Relaxed structures: P-6m2 GaSe(0001) on Fm-3m Na2Se(110)

8 cells of GaSe(0001) on 3 of Na2Se(110), with [10-10] along [001]; the film is strained by +3.4% and −5.0% in the plane and +0.5% along its normal. The learned potential PET-MAD placed the film on the substrate, for up to three pairs of terminations. DFT then relaxed up to 6 Å on each side of the interface, with the rest of the substrate held and the rest of the film rigid, and the same atoms of each slab alone.

The interface (64 Ga, 48 Na and 88 Se atoms), relaxed in r2SCAN+rVV10:
200
Lattice="0 6.7356 0 -14.2883 0 0 0 0 64" pbc="T T F"
Na -14.284 1.824 7.658
Na -9.521 1.824 7.658
Na -4.758 1.824 7.658
Se -11.902 3.365 7.665
Se -7.139 3.365 7.665
Se -2.377 3.365 7.665
Na -14.284 4.904 7.665
Na -9.521 4.904 7.665
Na -4.758 4.904 7.665
Se -9.527 0.001 9.904
Se -4.764 0.001 9.904
Se -0.001 0.001 9.904
Na -11.907 1.697 9.993
Na -7.145 1.697 9.993
Na -2.382 1.697 9.993
Na -11.909 5.037 9.989
Na -7.146 5.037 9.989
Na -2.384 5.037 9.989
Na -9.526 1.684 12.355
Na -4.763 1.684 12.355
Na 0 1.684 12.355
Se -11.907 3.368 12.355
Se -7.144 3.368 12.355
Se -2.381 3.368 12.355
Na -9.526 5.052 12.355
Na -4.763 5.052 12.355
Na 0 5.052 12.355
Se -9.526 0 14.736
Se -4.763 0 14.736
Se 0 0 14.736
Na -11.907 1.684 14.736
Na -7.144 1.684 14.736
Na -2.381 1.684 14.736
Na -11.907 5.052 14.736
Na -7.144 5.052 14.736
Na -2.381 5.052 14.736
Na -9.526 1.684 17.117
Na -4.763 1.684 17.117
Na 0 1.684 17.117
Se -11.907 3.368 17.117
Se -7.144 3.368 17.117
Se -2.381 3.368 17.117
Na -9.526 5.052 17.117
Na -4.763 5.052 17.117
Na 0 5.052 17.117
Se -9.526 0 19.499
Se -4.763 0 19.499
Se 0 0 19.499
Na -11.907 1.684 19.499
Na -7.144 1.684 19.499
Na -2.381 1.684 19.499
Na -11.907 5.052 19.499
Na -7.144 5.052 19.499
Na -2.381 5.052 19.499
Na -9.526 1.675 21.875
Na -4.764 1.677 21.871
Na 0.001 1.68 21.868
Se -11.906 3.362 21.944
Se -7.145 3.361 21.944
Se -2.382 3.364 21.944
Na -9.526 5.045 21.868
Na -4.762 5.047 21.869
Na 0 5.048 21.87
Na -11.914 1.555 24.221
Na -7.141 1.557 24.225
Na -2.378 1.555 24.214
Na -11.902 5.155 24.233
Na -7.146 5.156 24.229
Na -2.386 5.155 24.238
Se -9.525 6.719 24.194
Se -4.764 6.725 24.189
Se -0.001 6.729 24.185
Se -12.734 1.683 27.382
Se -9.166 1.696 27.366
Se -5.606 1.691 27.369
Se -2.03 1.679 27.391
Se -10.969 5.026 27.394
Se -7.379 5.039 27.404
Se -3.798 5.013 27.386
Se -0.246 5.001 27.38
Ga -10.944 0.503 28.536
Ga -7.388 0.522 28.549
Ga -3.824 0.485 28.525
Ga -0.236 0.467 28.515
Ga -12.749 3.858 28.585
Ga -9.173 3.852 28.564
Ga -5.592 3.853 28.57
Ga -2.023 3.86 28.594
Ga -10.953 0.492 30.979
Ga -7.385 0.492 30.985
Ga -3.815 0.493 30.974
Ga -0.238 0.493 30.968
Ga -12.744 3.858 31
Ga -9.171 3.867 30.99
Ga -5.595 3.864 30.993
Ga -2.025 3.855 31.005
Se -12.742 1.669 32.155
Se -9.17 1.669 32.155
Se -5.598 1.669 32.155
Se -2.026 1.669 32.155
Se -10.956 5.037 32.155
Se -7.384 5.037 32.155
Se -3.812 5.037 32.155
Se -0.24 5.037 32.155
Se -10.954 0.52 35.44
Se -7.382 0.52 35.44
Se -3.81 0.52 35.44
Se -0.238 0.52 35.44
Se -12.74 3.887 35.44
Se -9.168 3.887 35.44
Se -5.596 3.887 35.44
Se -2.023 3.887 35.44
Ga -10.954 2.717 36.61
Ga -7.382 2.717 36.61
Ga -3.81 2.717 36.61
Ga -0.238 2.717 36.61
Ga -12.74 6.085 36.61
Ga -9.168 6.085 36.61
Ga -5.596 6.085 36.61
Ga -2.024 6.085 36.61
Ga -10.956 2.716 39.04
Ga -7.384 2.716 39.04
Ga -3.811 2.716 39.04
Ga -0.239 2.716 39.04
Ga -12.742 6.083 39.04
Ga -9.169 6.083 39.04
Ga -5.597 6.083 39.04
Ga -2.025 6.083 39.04
Se -10.956 0.518 40.209
Se -7.384 0.518 40.209
Se -3.812 0.518 40.209
Se -0.24 0.518 40.209
Se -12.742 3.886 40.209
Se -9.17 3.886 40.209
Se -5.598 3.886 40.209
Se -2.026 3.886 40.209
Se -12.741 1.669 43.497
Se -9.169 1.669 43.497
Se -5.597 1.669 43.497
Se -2.025 1.669 43.497
Se -10.955 5.037 43.497
Se -7.383 5.037 43.497
Se -3.811 5.037 43.497
Se -0.239 5.037 43.497
Ga -10.955 0.496 44.667
Ga -7.383 0.496 44.667
Ga -3.811 0.496 44.667
Ga -0.239 0.496 44.667
Ga -12.741 3.864 44.667
Ga -9.169 3.864 44.667
Ga -5.597 3.864 44.667
Ga -2.025 3.864 44.667
Ga -10.956 0.496 47.099
Ga -7.384 0.496 47.099
Ga -3.812 0.496 47.099
Ga -0.239 0.496 47.099
Ga -12.742 3.864 47.099
Ga -9.17 3.864 47.099
Ga -5.598 3.864 47.099
Ga -2.025 3.864 47.099
Se -12.742 1.669 48.269
Se -9.17 1.669 48.269
Se -5.598 1.669 48.269
Se -2.026 1.669 48.269
Se -10.956 5.037 48.269
Se -7.384 5.037 48.269
Se -3.812 5.037 48.269
Se -0.24 5.037 48.269
Se -10.954 0.52 51.554
Se -7.382 0.52 51.554
Se -3.81 0.52 51.554
Se -0.238 0.52 51.554
Se -12.74 3.887 51.554
Se -9.168 3.887 51.554
Se -5.596 3.887 51.554
Se -2.023 3.887 51.554
Ga -10.953 2.712 52.725
Ga -7.381 2.712 52.725
Ga -3.809 2.712 52.725
Ga -0.236 2.712 52.725
Ga -12.739 6.08 52.725
Ga -9.167 6.08 52.725
Ga -5.595 6.08 52.725
Ga -2.023 6.08 52.725
Ga -10.956 2.714 55.163
Ga -7.384 2.714 55.163
Ga -3.812 2.714 55.163
Ga -0.24 2.714 55.163
Ga -12.742 6.082 55.163
Ga -9.17 6.082 55.163
Ga -5.598 6.082 55.163
Ga -2.026 6.082 55.163
Se -10.955 0.521 56.334
Se -7.383 0.521 56.334
Se -3.811 0.521 56.334
Se -0.239 0.521 56.334
Se -12.741 3.889 56.334
Se -9.169 3.889 56.334
Se -5.597 3.889 56.334
Se -2.025 3.889 56.334

The strained slab of P-6m2 GaSe(0001) alone (64 Ga and 64 Se atoms), relaxed in r2SCAN+rVV10:
128
Lattice="0 6.7356 0 -14.2883 0 0 0 0 43.2" pbc="T T F"
Se -12.743 1.667 7.122
Se -9.172 1.665 7.121
Se -5.598 1.665 7.122
Se -2.025 1.666 7.122
Se -10.956 5.034 7.12
Se -7.385 5.034 7.12
Se -3.813 5.034 7.122
Se -0.241 5.035 7.121
Ga -10.96 0.492 8.293
Ga -7.386 0.492 8.293
Ga -3.813 0.492 8.293
Ga -0.241 0.492 8.293
Ga -12.743 3.861 8.293
Ga -9.172 3.859 8.292
Ga -5.6 3.859 8.293
Ga -2.028 3.861 8.293
Ga -10.954 0.488 10.73
Ga -7.383 0.488 10.731
Ga -3.811 0.488 10.731
Ga -0.238 0.487 10.731
Ga -12.741 3.855 10.731
Ga -9.168 3.855 10.73
Ga -5.597 3.855 10.731
Ga -2.025 3.856 10.731
Se -12.741 1.664 11.901
Se -9.169 1.664 11.901
Se -5.597 1.664 11.901
Se -2.025 1.664 11.901
Se -10.955 5.032 11.901
Se -7.383 5.032 11.901
Se -3.811 5.032 11.901
Se -0.239 5.032 11.901
Se -10.953 0.515 15.186
Se -7.381 0.515 15.186
Se -3.809 0.515 15.186
Se -0.237 0.515 15.186
Se -12.739 3.883 15.186
Se -9.167 3.883 15.186
Se -5.595 3.883 15.186
Se -2.023 3.883 15.186
Ga -10.953 2.712 16.355
Ga -7.381 2.712 16.355
Ga -3.809 2.712 16.355
Ga -0.237 2.712 16.355
Ga -12.739 6.08 16.355
Ga -9.167 6.08 16.355
Ga -5.595 6.08 16.355
Ga -2.023 6.08 16.355
Ga -10.955 2.711 18.786
Ga -7.383 2.711 18.786
Ga -3.811 2.711 18.786
Ga -0.239 2.711 18.786
Ga -12.741 6.079 18.786
Ga -9.169 6.079 18.786
Ga -5.597 6.079 18.786
Ga -2.025 6.079 18.786
Se -10.955 0.513 19.955
Se -7.383 0.513 19.955
Se -3.811 0.513 19.955
Se -0.239 0.513 19.955
Se -12.741 3.881 19.955
Se -9.169 3.881 19.955
Se -5.597 3.881 19.955
Se -2.025 3.881 19.955
Se -12.74 1.664 23.243
Se -9.168 1.664 23.243
Se -5.596 1.664 23.243
Se -2.024 1.664 23.243
Se -10.954 5.032 23.243
Se -7.382 5.032 23.243
Se -3.81 5.032 23.243
Se -0.238 5.032 23.243
Ga -10.954 0.491 24.413
Ga -7.382 0.491 24.413
Ga -3.81 0.491 24.413
Ga -0.238 0.491 24.413
Ga -12.74 3.859 24.413
Ga -9.168 3.859 24.413
Ga -5.596 3.859 24.413
Ga -2.024 3.859 24.413
Ga -10.955 0.491 26.845
Ga -7.383 0.491 26.845
Ga -3.811 0.491 26.845
Ga -0.239 0.491 26.845
Ga -12.741 3.859 26.845
Ga -9.169 3.859 26.845
Ga -5.597 3.859 26.845
Ga -2.025 3.859 26.845
Se -12.741 1.664 28.015
Se -9.169 1.664 28.015
Se -5.597 1.664 28.015
Se -2.025 1.664 28.015
Se -10.955 5.032 28.015
Se -7.383 5.032 28.015
Se -3.811 5.032 28.015
Se -0.239 5.032 28.015
Se -10.953 0.515 31.3
Se -7.381 0.515 31.3
Se -3.809 0.515 31.3
Se -0.237 0.515 31.3
Se -12.739 3.883 31.3
Se -9.167 3.883 31.3
Se -5.595 3.883 31.3
Se -2.023 3.883 31.3
Ga -10.952 2.708 32.471
Ga -7.38 2.708 32.471
Ga -3.808 2.708 32.471
Ga -0.236 2.708 32.471
Ga -12.738 6.075 32.471
Ga -9.166 6.075 32.471
Ga -5.594 6.075 32.471
Ga -2.022 6.075 32.471
Ga -10.956 2.709 34.909
Ga -7.384 2.709 34.909
Ga -3.811 2.709 34.909
Ga -0.239 2.709 34.909
Ga -12.742 6.077 34.909
Ga -9.169 6.077 34.909
Ga -5.598 6.077 34.909
Ga -2.025 6.077 34.909
Se -10.954 0.516 36.08
Se -7.382 0.516 36.08
Se -3.81 0.516 36.08
Se -0.238 0.516 36.08
Se -12.741 3.884 36.08
Se -9.168 3.884 36.08
Se -5.596 3.884 36.08
Se -2.024 3.884 36.08

The interface (64 Ga, 48 Na and 88 Se atoms), relaxed in r2SCAN+rVV10:
200
Lattice="0 6.7356 0 -14.2883 0 0 0 0 64" pbc="T T F"
Na -14.284 1.824 7.658
Na -9.521 1.824 7.658
Na -4.758 1.824 7.658
Se -11.902 3.365 7.665
Se -7.139 3.365 7.665
Se -2.377 3.365 7.665
Na -14.284 4.904 7.665
Na -9.521 4.904 7.665
Na -4.758 4.904 7.665
Se -9.527 0.001 9.905
Se -4.764 0.001 9.905
Se -0.001 0.001 9.905
Na -11.907 1.697 9.994
Na -7.145 1.697 9.994
Na -2.382 1.697 9.994
Na -11.909 5.037 9.99
Na -7.146 5.037 9.99
Na -2.384 5.037 9.99
Na -9.526 1.684 12.355
Na -4.763 1.684 12.355
Na 0 1.684 12.355
Se -11.907 3.368 12.355
Se -7.144 3.368 12.355
Se -2.381 3.368 12.355
Na -9.526 5.052 12.355
Na -4.763 5.052 12.355
Na 0 5.052 12.355
Se -9.526 0 14.737
Se -4.763 0 14.737
Se 0 0 14.737
Na -11.907 1.684 14.737
Na -7.144 1.684 14.737
Na -2.381 1.684 14.737
Na -11.907 5.052 14.737
Na -7.144 5.052 14.737
Na -2.381 5.052 14.737
Na -9.526 1.684 17.118
Na -4.763 1.684 17.118
Na 0 1.684 17.118
Se -11.907 3.368 17.118
Se -7.144 3.368 17.118
Se -2.381 3.368 17.118
Na -9.526 5.052 17.118
Na -4.763 5.052 17.118
Na 0 5.052 17.118
Se -9.526 0 19.5
Se -4.763 0 19.5
Se 0 0 19.5
Na -11.907 1.684 19.5
Na -7.144 1.684 19.5
Na -2.381 1.684 19.5
Na -11.907 5.052 19.5
Na -7.144 5.052 19.5
Na -2.381 5.052 19.5
Na -9.527 1.68 21.875
Na -4.766 1.684 21.869
Na 0.001 1.686 21.866
Se -11.906 3.368 21.945
Se -7.146 3.366 21.945
Se -2.383 3.369 21.942
Na -9.525 5.051 21.871
Na -4.764 5.052 21.871
Na -0.001 5.053 21.871
Se -4.766 0 24.188
Se 0 0.004 24.184
Na -11.915 1.569 24.229
Na -7.139 1.568 24.231
Na -2.381 1.565 24.215
Na -11.903 5.169 24.227
Na -7.149 5.167 24.228
Na -2.384 5.167 24.231
Se -9.526 6.731 24.197
Se -12.9 1.735 27.379
Se -9.333 1.746 27.363
Se -5.771 1.738 27.369
Se -2.194 1.729 27.392
Se -11.133 5.081 27.395
Se -7.542 5.088 27.401
Se -3.965 5.059 27.383
Se -0.415 5.052 27.381
Ga -3.989 0.528 28.521
Ga -0.4 0.519 28.515
Ga -11.111 0.559 28.538
Ga -7.555 0.569 28.545
Ga -12.915 3.909 28.58
Ga -9.337 3.902 28.562
Ga -5.757 3.904 28.573
Ga -2.191 3.911 28.597
Ga -11.119 0.547 30.98
Ga -7.551 0.547 30.983
Ga -3.981 0.548 30.971
Ga -0.403 0.548 30.968
Ga -12.91 3.913 30.997
Ga -9.336 3.922 30.988
Ga -5.761 3.917 30.994
Ga -2.191 3.908 31.006
Se -12.908 1.723 32.153
Se -9.336 1.723 32.153
Se -5.764 1.723 32.153
Se -2.192 1.723 32.153
Se -11.122 5.09 32.153
Se -7.55 5.09 32.153
Se -3.978 5.09 32.153
Se -0.406 5.09 32.153
Se -11.121 2.873 35.442
Se -7.549 2.873 35.442
Se -3.977 2.873 35.442
Se -0.405 2.873 35.442
Se -12.907 6.241 35.442
Se -9.335 6.241 35.442
Se -5.763 6.241 35.442
Se -2.191 6.241 35.442
Ga -12.907 1.7 36.612
Ga -9.335 1.7 36.612
Ga -5.763 1.7 36.612
Ga -2.191 1.7 36.612
Ga -11.121 5.068 36.612
Ga -7.549 5.068 36.612
Ga -3.977 5.068 36.612
Ga -0.405 5.068 36.612
Ga -12.908 1.7 39.044
Ga -9.336 1.7 39.044
Ga -5.763 1.7 39.044
Ga -2.191 1.7 39.044
Ga -11.121 5.068 39.044
Ga -7.55 5.068 39.044
Ga -3.977 5.068 39.044
Ga -0.405 5.068 39.044
Se -11.122 2.873 40.214
Se -7.55 2.873 40.214
Se -3.978 2.873 40.214
Se -0.406 2.873 40.214
Se -12.908 6.241 40.214
Se -9.336 6.241 40.214
Se -5.764 6.241 40.214
Se -2.192 6.241 40.214
Se -12.906 1.724 43.499
Se -9.334 1.724 43.499
Se -5.762 1.724 43.499
Se -2.189 1.724 43.499
Se -11.12 5.092 43.499
Se -7.548 5.092 43.499
Se -3.975 5.092 43.499
Se -0.403 5.092 43.499
Ga -11.12 0.554 44.668
Ga -7.548 0.554 44.668
Ga -3.976 0.554 44.668
Ga -0.404 0.554 44.668
Ga -12.906 3.921 44.668
Ga -9.334 3.921 44.668
Ga -5.762 3.921 44.668
Ga -2.19 3.921 44.668
Ga -11.121 0.553 47.099
Ga -7.549 0.553 47.099
Ga -3.977 0.553 47.099
Ga -0.405 0.553 47.099
Ga -12.908 3.92 47.099
Ga -9.335 3.92 47.099
Ga -5.763 3.92 47.099
Ga -2.191 3.92 47.099
Se -12.908 1.723 48.268
Se -9.336 1.723 48.268
Se -5.764 1.723 48.268
Se -2.192 1.723 48.268
Se -11.122 5.09 48.268
Se -7.55 5.09 48.268
Se -3.978 5.09 48.268
Se -0.406 5.09 48.268
Se -11.121 2.873 51.556
Se -7.549 2.873 51.556
Se -3.977 2.873 51.556
Se -0.405 2.873 51.556
Se -12.907 6.241 51.556
Se -9.335 6.241 51.556
Se -5.763 6.241 51.556
Se -2.191 6.241 51.556
Ga -12.906 1.698 52.726
Ga -9.334 1.698 52.726
Ga -5.762 1.698 52.726
Ga -2.19 1.698 52.726
Ga -11.12 5.066 52.726
Ga -7.548 5.066 52.726
Ga -3.976 5.066 52.726
Ga -0.404 5.066 52.726
Ga -12.909 1.703 55.164
Ga -9.337 1.703 55.164
Ga -5.765 1.703 55.164
Ga -2.193 1.703 55.164
Ga -11.123 5.071 55.164
Ga -7.551 5.071 55.164
Ga -3.979 5.071 55.164
Ga -0.407 5.071 55.164
Se -11.122 2.877 56.335
Se -7.55 2.877 56.335
Se -3.978 2.877 56.335
Se -0.406 2.877 56.335
Se -12.908 6.245 56.335
Se -9.336 6.245 56.335
Se -5.764 6.245 56.335
Se -2.192 6.245 56.335

The strained slab of P-6m2 GaSe(0001) alone (64 Ga and 64 Se atoms), relaxed in r2SCAN+rVV10:
128
Lattice="0 6.7356 0 -14.2883 0 0 0 0 43.2" pbc="T T F"
Se -12.908 1.722 7.121
Se -9.336 1.721 7.12
Se -5.765 1.72 7.119
Se -2.192 1.721 7.121
Se -11.123 5.089 7.12
Se -7.552 5.088 7.12
Se -3.979 5.087 7.121
Se -0.406 5.09 7.12
Ga -11.124 0.547 8.291
Ga -7.552 0.546 8.29
Ga -3.98 0.546 8.29
Ga -0.407 0.546 8.291
Ga -12.91 3.915 8.291
Ga -9.338 3.914 8.291
Ga -5.767 3.913 8.29
Ga -2.193 3.915 8.29
Ga -11.122 0.546 10.728
Ga -7.549 0.544 10.728
Ga -3.978 0.545 10.728
Ga -0.405 0.545 10.729
Ga -12.908 3.913 10.729
Ga -9.335 3.913 10.728
Ga -5.764 3.912 10.727
Ga -2.192 3.913 10.729
Se -12.908 1.721 11.899
Se -9.336 1.721 11.899
Se -5.764 1.721 11.899
Se -2.192 1.721 11.899
Se -11.122 5.088 11.899
Se -7.55 5.088 11.899
Se -3.978 5.088 11.899
Se -0.406 5.088 11.899
Se -11.121 2.871 15.187
Se -7.549 2.871 15.187
Se -3.977 2.871 15.187
Se -0.405 2.871 15.187
Se -12.907 6.239 15.187
Se -9.335 6.239 15.187
Se -5.763 6.239 15.187
Se -2.191 6.239 15.187
Ga -12.907 1.698 16.358
Ga -9.335 1.698 16.358
Ga -5.763 1.698 16.358
Ga -2.191 1.698 16.358
Ga -11.121 5.066 16.358
Ga -7.549 5.066 16.358
Ga -3.977 5.066 16.358
Ga -0.405 5.066 16.358
Ga -12.908 1.698 18.789
Ga -9.336 1.698 18.789
Ga -5.764 1.698 18.789
Ga -2.192 1.698 18.789
Ga -11.122 5.066 18.789
Ga -7.55 5.066 18.789
Ga -3.978 5.066 18.789
Ga -0.406 5.066 18.789
Se -11.122 2.871 19.959
Se -7.55 2.871 19.959
Se -3.978 2.871 19.959
Se -0.406 2.871 19.959
Se -12.908 6.239 19.959
Se -9.336 6.239 19.959
Se -5.764 6.239 19.959
Se -2.192 6.239 19.959
Se -12.906 1.722 23.244
Se -9.334 1.722 23.244
Se -5.762 1.722 23.244
Se -2.19 1.722 23.244
Se -11.12 5.09 23.244
Se -7.548 5.09 23.244
Se -3.976 5.09 23.244
Se -0.404 5.09 23.244
Ga -11.12 0.552 24.414
Ga -7.548 0.552 24.414
Ga -3.976 0.552 24.414
Ga -0.404 0.552 24.414
Ga -12.906 3.919 24.414
Ga -9.334 3.919 24.414
Ga -5.762 3.919 24.414
Ga -2.19 3.919 24.414
Ga -11.122 0.55 26.844
Ga -7.55 0.55 26.844
Ga -3.978 0.55 26.844
Ga -0.405 0.55 26.844
Ga -12.908 3.918 26.844
Ga -9.336 3.918 26.844
Ga -5.764 3.918 26.844
Ga -2.192 3.918 26.844
Se -12.908 1.721 28.013
Se -9.336 1.721 28.013
Se -5.764 1.721 28.013
Se -2.192 1.721 28.013
Se -11.122 5.088 28.013
Se -7.55 5.088 28.013
Se -3.978 5.088 28.013
Se -0.406 5.088 28.013
Se -11.121 2.871 31.302
Se -7.549 2.871 31.302
Se -3.977 2.871 31.302
Se -0.405 2.871 31.302
Se -12.907 6.239 31.302
Se -9.335 6.239 31.302
Se -5.763 6.239 31.302
Se -2.191 6.239 31.302
Ga -12.906 1.696 32.471
Ga -9.334 1.696 32.471
Ga -5.762 1.696 32.471
Ga -2.19 1.696 32.471
Ga -11.12 5.063 32.471
Ga -7.548 5.063 32.471
Ga -3.976 5.063 32.471
Ga -0.404 5.063 32.471
Ga -12.91 1.701 34.91
Ga -9.337 1.701 34.91
Ga -5.765 1.701 34.91
Ga -2.193 1.701 34.91
Ga -11.123 5.069 34.91
Ga -7.551 5.069 34.91
Ga -3.979 5.069 34.91
Ga -0.407 5.069 34.91
Se -11.122 2.875 36.081
Se -7.55 2.875 36.081
Se -3.978 2.875 36.081
Se -0.406 2.875 36.081
Se -12.908 6.243 36.081
Se -9.336 6.243 36.081
Se -5.764 6.243 36.081
Se -2.192 6.243 36.081
